Relaxed structures from a DFT study of interstitial S at the basal ⟨a⟩ edge dislocation in Co (P63/mmc)

They can include metastable forms and reference structures, such as a clean host or a free molecule. Learned potentials proposed many of the starting structures, and made any amorphous part.

The defect in the dipole's cell (Co744S, net moment 1232.3 μB), relaxed in RPBE with the first 498 atoms held:
745
Lattice="39.1538 0 0 0.0682 24.4975 2.1788 0 0 8.7151" pbc="T T T"
Co 9.427 5.296 0.511
Co 12.111 5.293 0.528
Co 4.012 5.225 0.642
Co 6.728 5.303 0.561
Co 14.832 5.261 0.603
Co 19.924 0.987 0.742
Co 1.569 1.085 0.725
Co 17.309 1.12 0.718
Co 4.181 1.202 0.7
Co 14.694 1.227 0.691
Co 6.795 1.272 0.68
Co 9.428 1.291 0.673
Co 12.07 1.279 0.676
Co 25.227 4.828 0.71
Co 27.77 4.785 0.712
Co 30.311 4.782 0.713
Co 32.853 4.818 0.712
Co 22.678 4.904 0.705
Co 35.397 4.888 0.71
Co 20.113 5.01 0.694
Co 37.952 4.985 0.704
Co 1.378 5.101 0.686
Co 17.511 5.135 0.667
Co 22.529 0.862 0.76
Co 5.88 9.446 0.857
Co 10.704 9.447 0.927
Co 8.297 9.457 0.914
Co 13.114 9.45 0.887
Co 8.098 3.301 1.234
Co 10.758 3.294 1.22
Co 2.815 3.167 1.345
Co 16.056 3.208 1.316
Co 5.452 3.277 1.287
Co 13.414 3.287 1.257
Co 23.881 2.838 1.432
Co 21.295 2.939 1.408
Co 36.756 2.914 1.421
Co 0.197 3.033 1.391
Co 18.688 3.068 1.37
Co 26.546 6.84 1.409
Co 29.05 6.818 1.407
Co 31.555 6.834 1.409
Co 24.046 6.899 1.417
Co 34.058 6.886 1.416
Co 21.556 6.989 1.432
Co 36.555 6.968 1.428
Co 39.034 7.077 1.449
Co 24.162 10.996 1.392
Co 21.711 11.099 1.433
Co 21.816 15.221 1.413
Co 19.091 7.109 1.463
Co 2.326 7.209 1.496
Co 16.668 7.256 1.538
Co 19.27 11.233 1.478
Co 38.873 11.199 1.466
Co 2.159 11.333 1.507
Co 16.831 11.371 1.524
Co 19.377 15.364 1.459
Co 2.073 15.455 1.482
Co 4.541 15.55 1.504
Co 16.923 15.485 1.489
Co 7.018 15.61 1.521
Co 9.498 15.634 1.53
Co 11.977 15.621 1.527
Co 14.454 15.571 1.511
Co 4.726 7.351 1.606
Co 4.603 11.448 1.552
Co 7.053 11.51 1.598
Co 9.497 11.519 1.625
Co 11.937 11.513 1.614
Co 14.385 11.471 1.573
Co 7.105 7.394 1.748
Co 14.284 7.38 1.679
Co 9.499 7.357 1.81
Co 11.901 7.366 1.789
Co 8.084 5.301 2.708
Co 10.768 5.293 2.689
Co 13.466 5.29 2.739
Co 2.685 5.163 2.847
Co 16.184 5.202 2.819
Co 5.364 5.279 2.782
Co 24.104 8.946 2.848
Co 26.58 8.887 2.831
Co 29.059 8.865 2.824
Co 21.736 13.16 2.842
Co 23.828 0.813 2.948
Co 21.228 0.921 2.93
Co 0.264 1.021 2.915
Co 2.875 1.147 2.892
Co 18.617 1.054 2.909
Co 5.487 1.244 2.867
Co 16.001 1.18 2.883
Co 8.109 1.286 2.854
Co 10.75 1.288 2.852
Co 13.384 1.26 2.861
Co 26.499 4.802 2.89
Co 29.041 4.779 2.891
Co 31.582 4.795 2.891
Co 34.124 4.849 2.89
Co 23.953 4.862 2.887
Co 36.673 4.933 2.886
Co 0.084 5.042 2.875
Co 21.398 4.954 2.88
Co 18.818 5.07 2.862
Co 21.639 9.041 2.872
Co 36.488 9.019 2.867
Co 38.945 9.135 2.894
Co 19.189 9.169 2.905
Co 2.234 9.27 2.934
Co 19.297 13.301 2.887
Co 2.138 13.397 2.919
Co 16.854 13.429 2.932
Co 19.474 17.422 2.902
Co 17 17.535 2.927
Co 4.494 17.596 2.936
Co 14.507 17.618 2.94
Co 6.996 17.656 2.944
Co 9.501 17.681 2.947
Co 12.005 17.668 2.946
Co 17.234 21.588 2.938
Co 4.356 21.657 2.92
Co 6.929 21.723 2.91
Co 12.077 21.736 2.91
Co 14.652 21.68 2.919
Co 9.502 21.751 2.907
Co 16.754 9.315 2.956
Co 4.665 9.403 2.997
Co 14.325 9.43 3.032
Co 4.591 13.5 2.958
Co 14.402 13.522 2.971
Co 7.047 13.562 2.987
Co 9.499 13.581 2.998
Co 11.949 13.57 2.994
Co 19.834 21.465 2.972
Co 9.501 9.449 3.107
Co 7.091 9.462 3.068
Co 11.908 9.45 3.091
Co 6.774 3.299 3.437
Co 9.428 3.297 3.399
Co 12.088 3.293 3.412
Co 1.503 3.099 3.549
Co 17.375 3.14 3.523
Co 4.133 3.23 3.496
Co 14.736 3.26 3.465
Co 25.169 2.801 3.617
Co 22.59 2.884 3.6
Co 19.995 3.001 3.57
Co 38.051 2.971 3.586
Co 27.798 6.824 3.586
Co 30.302 6.821 3.586
Co 22.799 6.94 3.602
Co 25.295 6.865 3.591
Co 32.807 6.855 3.591
Co 35.308 6.923 3.6
Co 20.319 7.046 3.622
Co 37.798 7.02 3.615
Co 1.109 7.141 3.646
Co 22.936 11.042 3.591
Co 20.49 11.164 3.634
Co 20.598 15.294 3.617
Co 3.142 19.59 3.646
Co 15.861 19.616 3.647
Co 5.689 19.667 3.643
Co 8.231 19.712 3.642
Co 10.772 19.718 3.642
Co 13.314 19.685 3.644
Co 21.213 23.411 3.63
Co 18.601 23.545 3.607
Co 3.012 23.633 3.595
Co 5.606 23.722 3.579
Co 13.402 23.739 3.573
Co 15.998 23.662 3.589
Co 8.2 23.768 3.565
Co 10.802 23.773 3.561
Co 17.873 7.18 3.671
Co 3.531 7.281 3.721
Co 0.939 11.266 3.665
Co 18.051 11.304 3.68
Co 3.38 11.396 3.708
Co 15.61 11.429 3.727
Co 18.152 15.428 3.654
Co 3.305 15.506 3.672
Co 15.69 15.533 3.68
Co 5.779 15.585 3.692
Co 8.258 15.627 3.706
Co 10.738 15.632 3.709
Co 13.216 15.601 3.699
Co 21.01 19.397 3.677
Co 18.421 19.517 3.656
Co 15.473 7.331 3.782
Co 5.828 11.487 3.755
Co 8.277 11.519 3.794
Co 10.717 11.517 3.803
Co 13.16 11.499 3.775
Co 5.916 7.396 3.861
Co 13.095 7.382 3.925
Co 8.299 7.373 3.97
Co 10.701 7.354 3.988
Co 6.728 5.302 4.919
Co 9.427 5.296 4.868
Co 12.111 5.294 4.886
Co 14.694 1.227 5.049
Co 6.795 1.272 5.037
Co 9.428 1.291 5.031
Co 12.07 1.279 5.034
Co 1.378 5.101 5.043
Co 17.511 5.135 5.024
Co 4.011 5.226 4.999
Co 14.831 5.261 4.96
Co 25.342 8.911 5.017
Co 27.82 8.871 5.004
Co 22.87 8.989 5.038
Co 35.254 8.971 5.035
Co 22.956 13.097 4.997
Co 20.517 13.23 5.044
Co 22.529 0.862 5.118
Co 19.924 0.987 5.099
Co 1.569 1.085 5.083
Co 17.309 1.12 5.075
Co 4.181 1.202 5.058
Co 25.227 4.828 5.067
Co 27.77 4.785 5.07
Co 30.311 4.782 5.07
Co 32.853 4.818 5.07
Co 22.678 4.904 5.063
Co 35.397 4.888 5.068
Co 20.113 5.01 5.052
Co 37.952 4.985 5.061
Co 20.412 9.102 5.065
Co 37.719 9.074 5.058
Co 1.014 9.201 5.09
Co 17.97 9.241 5.106
Co 3.45 9.34 5.14
Co 18.077 13.368 5.088
Co 3.363 13.453 5.117
Co 15.628 13.481 5.131
Co 20.697 17.355 5.057
Co 18.241 17.482 5.096
Co 3.245 17.555 5.109
Co 5.744 17.63 5.119
Co 13.257 17.647 5.123
Co 15.755 17.58 5.113
Co 8.248 17.673 5.125
Co 10.753 17.679 5.126
Co 18.531 21.53 5.132
Co 3.067 21.612 5.108
Co 15.941 21.639 5.106
Co 5.642 21.695 5.093
Co 8.215 21.742 5.087
Co 10.789 21.749 5.087
Co 13.364 21.713 5.092
Co 5.88 9.446 5.214
Co 15.539 9.382 5.171
Co 13.114 9.45 5.245
Co 5.819 13.536 5.153
Co 8.274 13.576 5.174
Co 10.724 13.579 5.176
Co 13.175 13.552 5.164
Co 21.144 21.395 5.174
Co 10.704 9.447 5.285
Co 8.297 9.457 5.272
Co 5.452 3.278 5.645
Co 8.099 3.301 5.591
Co 10.759 3.294 5.577
Co 13.414 3.287 5.615
Co 0.197 3.033 5.748
Co 18.688 3.068 5.727
Co 2.815 3.167 5.703
Co 16.056 3.208 5.674
Co 24.162 10.996 5.749
Co 6.902 23.75 5.75
Co 9.5 23.775 5.739
Co 12.103 23.761 5.744
Co 23.881 2.838 5.789
Co 21.295 2.939 5.766
Co 36.756 2.914 5.778
Co 26.546 6.84 5.767
Co 29.05 6.818 5.765
Co 31.555 6.834 5.767
Co 24.046 6.899 5.774
Co 34.058 6.886 5.774
Co 21.556 6.989 5.789
Co 36.555 6.968 5.786
Co 19.091 7.109 5.82
Co 39.034 7.077 5.806
Co 21.711 11.099 5.791
Co 19.27 11.233 5.835
Co 38.873 11.199 5.823
Co 21.816 15.221 5.771
Co 19.377 15.364 5.816
Co 2.073 15.455 5.839
Co 16.923 15.485 5.847
Co 19.71 19.459 5.843
Co 4.416 19.633 5.823
Co 17.138 19.57 5.829
Co 6.96 19.694 5.821
Co 9.501 19.72 5.82
Co 12.043 19.706 5.822
Co 14.587 19.655 5.824
Co 22.522 23.348 5.822
Co 19.906 23.478 5.797
Co 1.712 23.575 5.783
Co 17.298 23.608 5.777
Co 4.309 23.683 5.766
Co 14.7 23.706 5.76
Co 2.326 7.209 5.854
Co 16.668 7.256 5.895
Co 2.159 11.333 5.865
Co 4.603 11.448 5.91
Co 16.831 11.371 5.882
Co 14.385 11.471 5.93
Co 4.541 15.55 5.861
Co 7.018 15.61 5.879
Co 9.498 15.634 5.888
Co 11.977 15.621 5.884
Co 14.454 15.571 5.869
Co 4.726 7.352 5.964
Co 14.284 7.38 6.036
Co 7.053 11.51 5.956
Co 9.497 11.519 5.982
Co 11.937 11.513 5.972
Co 7.105 7.393 6.106
Co 11.901 7.366 6.147
Co 9.498 7.357 6.167
Co 10.768 5.293 7.047
Co 5.364 5.28 7.14
Co 8.084 5.301 7.065
Co 13.467 5.29 7.097
Co 2.875 1.147 7.249
Co 5.487 1.244 7.225
Co 16.001 1.18 7.24
Co 8.109 1.286 7.211
Co 10.75 1.288 7.21
Co 13.385 1.26 7.218
Co 26.499 4.802 7.247
Co 29.041 4.779 7.249
Co 31.582 4.795 7.249
Co 34.124 4.849 7.248
Co 23.953 4.862 7.244
Co 36.673 4.933 7.244
Co 0.084 5.042 7.233
Co 21.398 4.954 7.237
Co 18.818 5.07 7.22
Co 2.685 5.163 7.205
Co 16.184 5.202 7.176
Co 24.104 8.946 7.205
Co 26.58 8.887 7.188
Co 29.059 8.865 7.181
Co 21.639 9.041 7.229
Co 36.488 9.019 7.225
Co 21.736 13.16 7.199
Co 19.297 13.3 7.245
Co 23.828 0.813 7.305
Co 21.228 0.921 7.288
Co 0.264 1.021 7.273
Co 18.617 1.054 7.266
Co 38.945 9.135 7.252
Co 19.189 9.169 7.262
Co 2.234 9.27 7.291
Co 16.754 9.314 7.314
Co 2.138 13.397 7.276
Co 16.854 13.429 7.289
Co 4.591 13.5 7.315
Co 14.402 13.522 7.328
Co 7.047 13.562 7.345
Co 19.474 17.422 7.259
Co 17.001 17.535 7.285
Co 4.494 17.596 7.293
Co 14.507 17.618 7.297
Co 6.996 17.656 7.302
Co 9.501 17.681 7.305
Co 12.005 17.668 7.304
Co 19.834 21.465 7.33
Co 17.234 21.588 7.296
Co 4.356 21.658 7.278
Co 6.929 21.723 7.268
Co 12.077 21.736 7.267
Co 14.652 21.68 7.276
Co 9.502 21.751 7.265
Co 4.665 9.403 7.354
Co 14.325 9.43 7.389
Co 7.091 9.461 7.426
Co 11.908 9.45 7.449
Co 9.499 13.581 7.356
Co 11.949 13.57 7.351
Co 9.501 9.449 7.464
Co 6.773 3.299 7.794
Co 9.428 3.296 7.756
Co 12.088 3.293 7.769
Co 14.736 3.26 7.823
Co 19.995 3.001 7.927
Co 38.051 2.971 7.944
Co 1.503 3.099 7.906
Co 17.375 3.14 7.881
Co 4.133 3.23 7.853
Co 27.798 6.824 7.944
Co 30.302 6.821 7.944
Co 25.295 6.865 7.948
Co 32.807 6.855 7.948
Co 22.936 11.042 7.948
Co 5.605 23.722 7.937
Co 13.402 23.739 7.93
Co 15.998 23.662 7.947
Co 8.2 23.768 7.922
Co 10.802 23.773 7.919
Co 25.169 2.801 7.975
Co 22.59 2.884 7.958
Co 22.799 6.94 7.959
Co 35.308 6.923 7.958
Co 20.319 7.046 7.98
Co 37.798 7.02 7.973
Co 1.109 7.141 8.003
Co 17.873 7.18 8.028
Co 20.49 11.164 7.992
Co 0.939 11.266 8.022
Co 18.051 11.304 8.037
Co 20.598 15.294 7.975
Co 18.152 15.428 8.011
Co 3.305 15.506 8.03
Co 15.69 15.532 8.037
Co 5.779 15.585 8.049
Co 21.01 19.397 8.035
Co 18.421 19.517 8.013
Co 3.142 19.59 8.003
Co 15.861 19.616 8.005
Co 5.689 19.667 8
Co 8.231 19.712 7.999
Co 10.772 19.718 8
Co 13.314 19.685 8.001
Co 21.214 23.411 7.987
Co 18.601 23.545 7.965
Co 3.012 23.633 7.953
Co 3.531 7.281 8.078
Co 15.473 7.33 8.139
Co 3.38 11.396 8.066
Co 15.61 11.429 8.085
Co 5.828 11.487 8.112
Co 13.16 11.5 8.132
Co 8.258 15.627 8.063
Co 10.738 15.632 8.067
Co 13.216 15.601 8.056
Co 5.916 7.397 8.218
Co 8.276 11.519 8.152
Co 10.717 11.517 8.16
Co 8.298 7.372 8.327
Co 10.701 7.354 8.346
Co 13.095 7.382 8.282
Co 25.342 8.911 9.374
Co 27.82 8.871 9.362
Co 22.87 8.989 9.395
Co 35.254 8.971 9.392
Co 20.412 9.102 9.423
Co 37.719 9.074 9.416
Co 1.014 9.201 9.448
Co 22.956 13.097 9.354
Co 20.517 13.23 9.401
Co 18.077 13.368 9.446
Co 20.697 17.355 9.415
Co 5.642 21.695 9.45
Co 8.215 21.742 9.444
Co 10.789 21.749 9.444
Co 13.364 21.713 9.449
Co 17.97 9.241 9.464
Co 3.45 9.34 9.498
Co 15.539 9.382 9.529
Co 3.363 13.453 9.475
Co 5.819 13.536 9.511
Co 15.628 13.481 9.489
Co 8.274 13.576 9.531
Co 10.724 13.579 9.534
Co 13.175 13.551 9.521
Co 18.241 17.482 9.453
Co 3.245 17.555 9.466
Co 5.744 17.63 9.477
Co 13.257 17.647 9.48
Co 15.755 17.58 9.471
Co 8.248 17.673 9.482
Co 10.753 17.679 9.484
Co 21.144 21.395 9.532
Co 18.531 21.53 9.49
Co 3.066 21.612 9.465
Co 15.941 21.639 9.463
Co 1.712 23.575 10.14
Co 17.298 23.608 10.134
Co 4.309 23.683 10.124
Co 6.902 23.75 10.108
Co 14.7 23.706 10.117
Co 9.5 23.776 10.097
Co 12.103 23.761 10.102
Co 19.71 19.459 10.2
Co 4.416 19.632 10.18
Co 17.138 19.57 10.187
Co 6.96 19.694 10.178
Co 9.501 19.72 10.178
Co 12.043 19.706 10.179
Co 14.587 19.655 10.181
Co 22.522 23.348 10.18
Co 19.906 23.478 10.154
Co 38.124 0.968 0.74
Co 27.722 0.728 0.779
Co 30.337 0.705 0.776
Co 25.122 0.78 0.769
Co 32.92 0.752 0.765
Co 35.525 0.857 0.751
Co 29.036 2.737 1.443
Co 26.459 2.775 1.439
Co 31.604 2.757 1.443
Co 34.174 2.819 1.432
Co 26.611 10.928 1.377
Co 29.064 10.902 1.373
Co 31.521 10.915 1.379
Co 33.978 10.975 1.401
Co 36.429 11.08 1.434
Co 24.234 15.083 1.375
Co 33.899 15.085 1.37
Co 36.33 15.206 1.421
Co 38.771 15.334 1.454
Co 31.432 17.034 2.632
Co 29.058 17.135 2.596
Co 26.672 17.073 2.651
Co 31.54 8.873 2.837
Co 34.019 8.928 2.85
Co 24.179 13.042 2.805
Co 26.626 12.979 2.777
Co 29.067 12.958 2.761
Co 31.507 12.972 2.78
Co 33.966 13.024 2.809
Co 36.404 13.146 2.847
Co 24.305 17.144 2.768
Co 33.82 17.166 2.756
Co 34.22 0.793 2.94
Co 36.824 0.911 2.925
Co 38.846 13.269 2.882
Co 21.911 17.28 2.855
Co 36.237 17.271 2.853
Co 38.685 17.392 2.892
Co 2.005 17.502 2.918
Co 38.375 21.452 2.933
Co 1.792 21.563 2.926
Co 29.026 0.703 2.96
Co 31.625 0.715 2.951
Co 26.418 0.756 2.955
Co 25.057 21.235 3.037
Co 33.15 21.227 3.029
Co 22.441 21.338 3.004
Co 35.789 21.339 2.956
Co 27.679 21.209 3.086
Co 30.428 21.156 3.109
Co 30.292 10.905 3.55
Co 25.446 15.047 3.527
Co 27.865 15.035 3.485
Co 30.265 15.037 3.485
Co 32.69 15.017 3.505
Co 30.32 2.738 3.622
Co 27.748 2.75 3.621
Co 32.887 2.782 3.615
Co 35.462 2.866 3.604
Co 27.839 10.914 3.55
Co 32.748 10.942 3.563
Co 25.385 10.956 3.562
Co 35.204 11.023 3.596
Co 37.651 11.139 3.628
Co 23.025 15.152 3.576
Co 35.11 15.153 3.577
Co 37.549 15.27 3.617
Co 0.843 15.393 3.647
Co 32.026 19.165 3.591
Co 34.674 19.269 3.628
Co 37.236 19.378 3.638
Co 0.618 19.487 3.64
Co 29.087 23.206 3.633
Co 23.823 23.305 3.648
Co 34.375 23.3 3.622
Co 36.982 23.407 3.617
Co 0.422 23.521 3.607
Co 23.603 19.275 3.715
Co 26.431 23.24 3.66
Co 31.742 23.166 3.66
Co 26.26 19.199 3.776
Co 28.973 19.232 3.781
Co 27.883 17.132 4.79
Co 30.237 17.162 4.796
Co 27.848 12.966 4.94
Co 30.285 12.953 4.939
Co 32.695 16.993 4.875
Co 25.5 17.114 4.888
Co 30.3 8.86 5.008
Co 32.781 8.898 5.021
Co 25.401 13.004 4.968
Co 32.744 12.981 4.97
Co 35.19 13.079 5.002
Co 37.627 13.206 5.044
Co 23.116 17.212 4.994
Co 35.055 17.215 5
Co 27.725 0.73 5.145
Co 30.324 0.702 5.135
Co 32.926 0.75 5.117
Co 25.13 0.773 5.136
Co 35.523 0.856 5.113
Co 38.122 0.966 5.1
Co 0.915 13.333 5.079
Co 37.474 17.331 5.053
Co 0.77 17.449 5.085
Co 34.503 21.322 5.142
Co 37.093 21.403 5.119
Co 0.509 21.508 5.107
Co 26.349 21.23 5.235
Co 23.744 21.284 5.198
Co 28.977 21.289 5.211
Co 31.735 21.098 5.274
Co 26.614 10.93 5.731
Co 29.066 10.902 5.725
Co 31.519 10.918 5.732
Co 26.665 15.023 5.67
Co 29.074 15.033 5.651
Co 31.478 14.985 5.656
Co 24.242 15.094 5.728
Co 33.916 15.061 5.737
S 31.62 18.728 5.733
Co 29.036 2.739 5.801
Co 26.459 2.773 5.798
Co 31.604 2.754 5.798
Co 34.173 2.821 5.789
Co 33.977 10.976 5.759
Co 36.429 11.078 5.792
Co 36.337 15.209 5.778
Co 38.776 15.333 5.814
Co 36.035 19.323 5.824
Co 38.526 19.435 5.823
Co 1.89 19.54 5.823
Co 30.417 23.161 5.832
Co 33.046 23.195 5.811
Co 25.117 23.267 5.842
Co 35.684 23.352 5.808
Co 38.281 23.463 5.794
Co 24.856 19.226 5.927
Co 22.281 19.333 5.874
Co 33.633 19.252 5.869
Co 27.728 23.226 5.853
Co 27.36 19.149 5.975
Co 29.699 19.329 6.211
Co 26.651 17.044 7.024
Co 29.002 17.053 7.004
Co 29.064 12.949 7.109
Co 26.621 12.971 7.129
Co 31.514 12.954 7.134
Co 31.406 16.924 7.054
Co 24.293 17.141 7.124
Co 33.829 17.111 7.141
Co 31.541 8.874 7.193
Co 34.019 8.928 7.207
Co 24.174 13.04 7.16
Co 33.964 13.022 7.169
Co 36.405 13.143 7.203
Co 38.846 13.27 7.241
Co 21.907 17.28 7.21
Co 36.24 17.276 7.211
Co 26.423 0.742 7.312
Co 29.032 0.704 7.322
Co 31.627 0.725 7.305
Co 34.221 0.798 7.296
Co 36.822 0.907 7.283
Co 38.687 17.394 7.252
Co 2.005 17.502 7.277
Co 35.77 21.319 7.317
Co 38.37 21.449 7.294
Co 1.791 21.563 7.285
Co 27.759 21.129 7.428
Co 25.082 21.213 7.405
Co 33.147 21.221 7.408
Co 22.447 21.333 7.365
Co 30.412 21.216 7.538
Co 27.856 14.993 7.845
Co 30.257 14.964 7.849
Co 27.838 10.911 7.908
Co 30.291 10.903 7.909
Co 32.749 10.94 7.924
Co 25.385 10.953 7.919
Co 25.442 15.03 7.882
Co 32.694 15.009 7.885
Co 35.118 15.143 7.936
Co 23.024 15.153 7.933
Co 27.747 2.749 7.976
Co 30.319 2.743 7.98
Co 32.888 2.785 7.974
Co 35.463 2.868 7.961
Co 35.206 11.023 7.955
Co 37.652 11.138 7.986
Co 37.55 15.275 7.975
Co 0.844 15.395 8.006
Co 31.882 19.165 8.047
Co 37.229 19.378 8.011
Co 0.618 19.488 8.003
Co 26.446 23.201 8.019
Co 29.067 23.178 8.02
Co 31.749 23.199 8.006
Co 23.826 23.295 8.009
Co 34.37 23.282 7.988
Co 36.977 23.395 7.976
Co 0.421 23.52 7.966
Co 23.607 19.271 8.088
Co 34.643 19.251 8.054
Co 26.277 19.164 8.183
Co 28.937 19.117 8.39
Co 30.237 17.08 9.146
Co 25.474 17.077 9.245
Co 27.836 17.063 9.171
Co 32.621 17.083 9.236
Co 30.286 12.936 9.306
Co 25.4 12.996 9.325
Co 27.848 12.953 9.301
Co 32.738 12.98 9.335
Co 30.3 8.86 9.366
Co 32.78 8.896 9.379
Co 35.183 13.083 9.365
Co 37.624 13.206 9.401
Co 0.914 13.334 9.437
Co 23.106 17.21 9.356
Co 35.025 17.199 9.357
Co 37.455 17.334 9.414
Co 0.764 17.45 9.444
Co 34.463 21.268 9.534
Co 37.075 21.389 9.481
Co 0.504 21.506 9.466
Co 31.786 21.148 9.623
Co 26.398 21.186 9.597
Co 23.758 21.271 9.56
Co 29.061 21.173 9.689
Co 26.651 15.006 10.041
Co 29.063 15.015 10.02
Co 31.473 14.997 10.026
Co 38.276 23.459 10.148
Co 33.282 19.216 10.175
Co 22.292 19.334 10.231
Co 35.937 19.319 10.186
Co 38.5 19.433 10.178
Co 1.884 19.54 10.18
Co 27.754 23.205 10.193
Co 30.423 23.172 10.187
Co 33.052 23.231 10.175
Co 25.133 23.253 10.189
Co 35.675 23.345 10.157
Co 24.931 19.215 10.289
Co 30.474 19.162 10.343
Co 27.624 19.168 10.412
